Relaxed structures: I41md NbAs(103) on C2/c Ta2O5(110)

4 cells of NbAs(103) on 3 of Ta2O5(110), with [010] along [1-10]; the film is strained by +3.2% and −1.4% in the plane and −0.1% along its normal. The learned potential PET-MAD placed the film on the substrate, for up to three pairs of terminations. DFT then relaxed up to 6 Å on each side of the interface, with the rest of the substrate held and the rest of the film rigid, and the same atoms of each slab alone.

The interface (40 As, 40 Nb, 120 O and 48 Ta atoms), relaxed in r2SCAN+rVV10:
248
Lattice="-1.585 6.6548 0 -14.9476 -6.6548 0 0 0 44.8" pbc="T T F"
O -13.883 -0.141 7.26
O -8.372 -0.141 7.26
O -2.861 -0.141 7.26
O -12.857 -3.205 7.393
O -7.346 -3.205 7.393
O -3.42 3.45 7.393
Ta -12.804 -5.032 7.906
Ta -8.878 1.623 7.906
Ta -3.367 1.623 7.906
O -15.318 -2.729 8.314
O -9.807 -2.729 8.314
O -5.881 3.926 8.314
O -14.514 -5.247 8.413
O -10.588 1.407 8.413
O -5.077 1.407 8.413
Ta -13.658 -1.652 8.502
Ta -8.148 -1.652 8.502
Ta -4.222 5.003 8.502
O -11.61 -4.892 9.27
O -7.684 1.763 9.27
O -2.173 1.763 9.27
O -12.096 -1.028 9.35
O -6.585 -1.028 9.35
O -2.66 5.627 9.35
Ta -15.474 -3.965 9.736
Ta -9.963 -3.965 9.736
Ta -6.038 2.69 9.736
O -14.812 -0.696 9.826
O -9.301 -0.696 9.826
O -3.79 -0.696 9.826
O -13.653 -3.132 10.162
O -8.142 -3.132 10.162
O -4.216 3.523 10.162
O -10.936 -2.797 10.896
Ta -16.37 -0.648 10.871
Ta -10.859 -0.648 10.871
Ta -5.348 -0.648 10.871
O -7.01 3.858 10.896
O -1.499 3.858 10.896
O -15.063 -5.469 10.974
O -11.137 1.186 10.974
O -5.626 1.186 10.974
O -12.386 -5.09 11.893
Ta -12.751 -3.217 11.94
Ta -7.24 -3.217 11.94
O -8.46 1.565 11.893
O -2.949 1.565 11.893
Ta -3.314 3.437 11.94
O -12.643 -1.109 11.992
O -7.132 -1.109 11.992
O -3.206 5.546 11.992
O -15.412 -0.868 12.672
O -9.901 -0.868 12.672
O -4.391 -0.868 12.672
O -14.288 -3.242 12.932
O -8.778 -3.242 12.932
O -4.852 3.413 12.932
Ta -13.624 0.199 13.158
Ta -8.113 0.199 13.158
Ta -2.602 0.199 13.158
O -11.533 -3.044 13.441
O -7.607 3.611 13.441
O -2.096 3.611 13.441
O -12.095 0.906 13.91
O -6.585 0.906 13.91
O -1.074 0.906 13.91
Ta -15.515 -2.336 14.194
Ta -10.004 -2.336 14.194
Ta -6.078 4.319 14.194
O -13.266 -5.55 14.419
O -9.34 1.105 14.419
O -3.829 1.105 14.419
O -13.727 -1.27 14.679
O -8.216 -1.27 14.679
O -4.29 5.385 14.679
O -10.972 -1.017 15.327
O -5.461 -1.017 15.327
O -1.535 5.638 15.327
Ta -14.795 -5.561 15.452
O -15.155 -3.684 15.501
O -9.644 -3.684 15.501
Ta -10.869 1.094 15.452
Ta -5.358 1.094 15.452
O -5.718 2.971 15.501
O -12.399 -3.35 16.357
Ta -12.76 -1.473 16.407
Ta -7.249 -1.473 16.407
O -8.474 3.305 16.357
O -2.963 3.305 16.357
Ta -3.323 5.182 16.407
O -12.657 0.638 16.531
O -7.146 0.638 16.531
O -1.635 0.638 16.531
O -13.827 -5.764 17.179
O -9.901 0.891 17.179
O -4.391 0.891 17.179
O -14.288 -1.484 17.439
O -8.778 -1.484 17.439
O -4.852 5.171 17.439
Ta -12.039 -4.697 17.665
Ta -8.113 1.957 17.665
Ta -2.603 1.957 17.665
O -11.533 -1.285 17.948
O -6.022 -1.285 17.948
O -2.096 5.37 17.948
O -10.51 -3.99 18.417
O -6.585 2.665 18.417
O -1.074 2.665 18.417
Ta -15.515 -0.578 18.701
Ta -10.004 -0.578 18.701
Ta -4.493 -0.578 18.701
O -13.266 -3.792 18.926
O -9.34 2.863 18.926
O -3.829 2.863 18.926
O -13.727 0.489 19.186
O -8.216 0.489 19.186
O -2.705 0.489 19.186
O -10.968 0.731 19.848
O -5.485 0.729 19.849
O -14.901 -5.905 19.85
Ta -14.807 -3.795 19.927
Ta -9.297 -3.807 19.938
Ta -5.365 2.87 19.93
O -15.17 -1.919 19.998
O -9.646 -1.934 19.99
O -5.74 4.733 20.002
O -12.45 -1.584 20.838
O -11.093 -4.256 20.949
O -6.972 -1.632 20.906
Ta -12.763 0.249 20.927
Ta -7.195 0.208 20.924
Ta -1.712 0.299 20.991
O -7.184 2.414 20.995
O -1.648 2.475 21.028
O -3.016 5.108 20.971
O -13.893 -3.928 21.679
O -10.005 2.645 21.738
O -4.441 2.785 21.669
O -3.291 0.377 21.948
O -8.811 0.185 21.993
O -14.311 0.279 21.966
Ta -12.096 -3.07 22.112
Ta -8.152 3.544 22.191
Ta -2.623 3.63 22.219
O -6.055 0.59 22.431
O -11.54 0.554 22.472
O -0.484 0.626 22.517
O -10.454 -2.26 22.711
O -5.043 -2.162 22.832
O -15.967 -2.154 22.872
Ta -9.924 1.067 23.226
Ta -13.817 -5.418 23.31
Ta -4.487 1.304 23.261
O -13.054 -1.845 23.443
O -12.158 -4.349 23.504
O -7.685 -1.936 23.484
O -8.356 2.239 23.57
O -2.82 2.365 23.618
O -3.732 4.831 23.566
Ta -9.317 -2.271 24.148
Ta -14.696 -2.037 24.193
Ta -5.393 4.628 24.216
O -5.35 2.71 24.368
O -14.519 -3.937 24.479
O -4.249 -0.104 24.466
O -9.892 -0.422 24.659
O -15.035 -0.11 24.656
O -10.826 2.474 24.653
As -1.315 4.405 26.43
As -7.779 -2.116 26.527
As -0.543 1.082 26.485
As -8.569 1.22 26.542
As -11.877 -4.709 26.847
As -12.658 -1.467 26.773
Nb -10.86 2.485 26.787
As -4.364 -1.473 26.884
Nb -10.007 -0.891 26.867
As -5.149 1.894 26.977
Nb -2.624 2.356 27.154
Nb -3.362 5.713 27.186
Nb -14.13 -3.527 27.49
Nb -14.897 -0.148 27.454
Nb -6.615 -0.116 27.61
Nb -7.392 3.145 27.64
As -10.115 -2.669 28.833
As -10.919 0.673 28.787
As -2.652 0.625 29.033
As -3.426 3.942 29.025
Nb -12.39 -1.427 29.428
As -14.168 -5.278 29.463
Nb -11.595 -4.751 29.469
As -14.962 -1.933 29.457
As -6.738 -1.927 29.529
Nb -4.125 -1.463 29.523
As -7.514 1.396 29.547
Nb -4.906 1.885 29.574
Nb -9.013 -0.674 30.12
Nb -9.8 2.639 30.128
Nb -1.485 2.641 30.166
Nb -2.276 5.966 30.16
As -12.394 -3.187 31.466
As -13.187 0.14 31.466
As -4.92 0.14 31.466
As -5.713 3.468 31.466
Nb -13.874 -5.252 32.099
As -9.006 -2.444 32.083
Nb -14.667 -1.924 32.099
Nb -6.4 -1.924 32.099
As -9.798 0.883 32.083
As -1.532 0.883 32.083
Nb -7.193 1.403 32.099
As -2.325 4.211 32.083
Nb -10.486 -4.512 32.728
Nb -11.279 -1.185 32.728
Nb -3.013 -1.185 32.728
Nb -3.805 2.143 32.728
As -14.659 -3.673 34.056
As -15.451 -0.346 34.056
As -7.185 -0.346 34.056
As -7.978 2.982 34.056
As -11.338 -2.942 34.616
As -12.131 0.385 34.616
As -3.865 0.385 34.616
As -4.657 3.712 34.616
Nb -8.67 -2.424 34.721
Nb -9.462 0.903 34.721
Nb -1.196 0.903 34.721
Nb -1.988 4.23 34.721
Nb -12.829 -5.011 35.454
Nb -13.621 -1.683 35.454
Nb -5.355 -1.683 35.454
Nb -6.147 1.644 35.454
As -9.62 -0.883 36.723
As -10.412 2.444 36.723
As -2.146 2.444 36.723
As -2.939 5.772 36.723
Nb -11.015 -2.952 37.066
Nb -11.808 0.376 37.066
Nb -3.541 0.376 37.066
Nb -4.334 3.703 37.066
Nb -14.936 -5.473 37.309
Nb -15.728 -2.146 37.309
Nb -7.462 -2.146 37.309
Nb -8.255 1.182 37.309
As -13.436 -3.37 37.608
As -14.229 -0.042 37.608
As -5.963 -0.042 37.608
As -6.755 3.285 37.608

The strained slab of I41md NbAs(103) alone (40 As and 40 Nb atoms), relaxed in r2SCAN+rVV10:
80
Lattice="-1.585 6.6548 0 -14.9476 -6.6548 0 0 0 25.6" pbc="T T F"
As -7.965 -2.167 7.161
As -8.758 1.16 7.162
As -0.492 1.16 7.161
As -1.284 4.488 7.161
As -11.882 -4.707 7.685
As -12.675 -1.38 7.685
As -4.409 -1.379 7.685
As -5.201 1.948 7.685
Nb -10.072 -0.89 7.954
Nb -10.865 2.439 7.955
Nb -2.599 2.439 7.955
Nb -3.391 5.766 7.955
Nb -14.176 -3.464 8.345
Nb -14.968 -0.136 8.345
Nb -6.702 -0.136 8.345
Nb -7.494 3.191 8.345
As -10.169 -2.658 9.807
As -10.961 0.67 9.806
As -2.695 0.67 9.807
As -3.487 3.997 9.807
As -14.235 -5.229 10.3
Nb -11.646 -4.731 10.325
As -15.027 -1.902 10.3
As -6.761 -1.902 10.3
Nb -12.439 -1.404 10.325
Nb -4.173 -1.404 10.325
As -7.553 1.425 10.3
Nb -4.965 1.924 10.325
Nb -9.024 -0.649 10.976
Nb -9.817 2.679 10.976
Nb -1.55 2.679 10.976
Nb -2.343 6.006 10.976
As -12.445 -3.154 12.289
As -13.237 0.173 12.289
As -4.971 0.173 12.289
As -5.764 3.501 12.289
Nb -13.925 -5.219 12.922
As -9.057 -2.412 12.906
Nb -14.718 -1.892 12.922
Nb -6.451 -1.892 12.922
As -9.849 0.916 12.906
As -1.583 0.916 12.906
Nb -7.244 1.436 12.922
As -2.376 4.243 12.906
Nb -10.537 -4.479 13.551
Nb -11.33 -1.152 13.551
Nb -3.063 -1.152 13.551
Nb -3.856 2.175 13.551
As -14.71 -3.64 14.879
As -15.502 -0.313 14.879
As -7.236 -0.313 14.879
As -8.029 3.014 14.879
As -11.389 -2.91 15.439
As -12.182 0.418 15.439
As -3.916 0.418 15.439
As -4.708 3.745 15.439
Nb -8.721 -2.392 15.544
Nb -9.513 0.936 15.544
Nb -1.247 0.936 15.544
Nb -2.039 4.263 15.544
Nb -12.88 -4.978 16.277
Nb -13.672 -1.651 16.277
Nb -5.406 -1.651 16.277
Nb -6.198 1.677 16.277
As -9.671 -0.85 17.546
As -10.463 2.477 17.546
As -2.197 2.477 17.546
As -2.99 5.804 17.546
Nb -11.066 -2.919 17.889
Nb -11.859 0.408 17.889
Nb -3.592 0.408 17.889
Nb -4.385 3.736 17.889
Nb -14.987 -5.44 18.132
Nb -15.779 -2.113 18.132
Nb -7.513 -2.113 18.132
Nb -8.305 1.215 18.132
As -13.487 -3.337 18.431
As -14.28 -0.009 18.431
As -6.013 -0.01 18.431
As -6.806 3.318 18.431
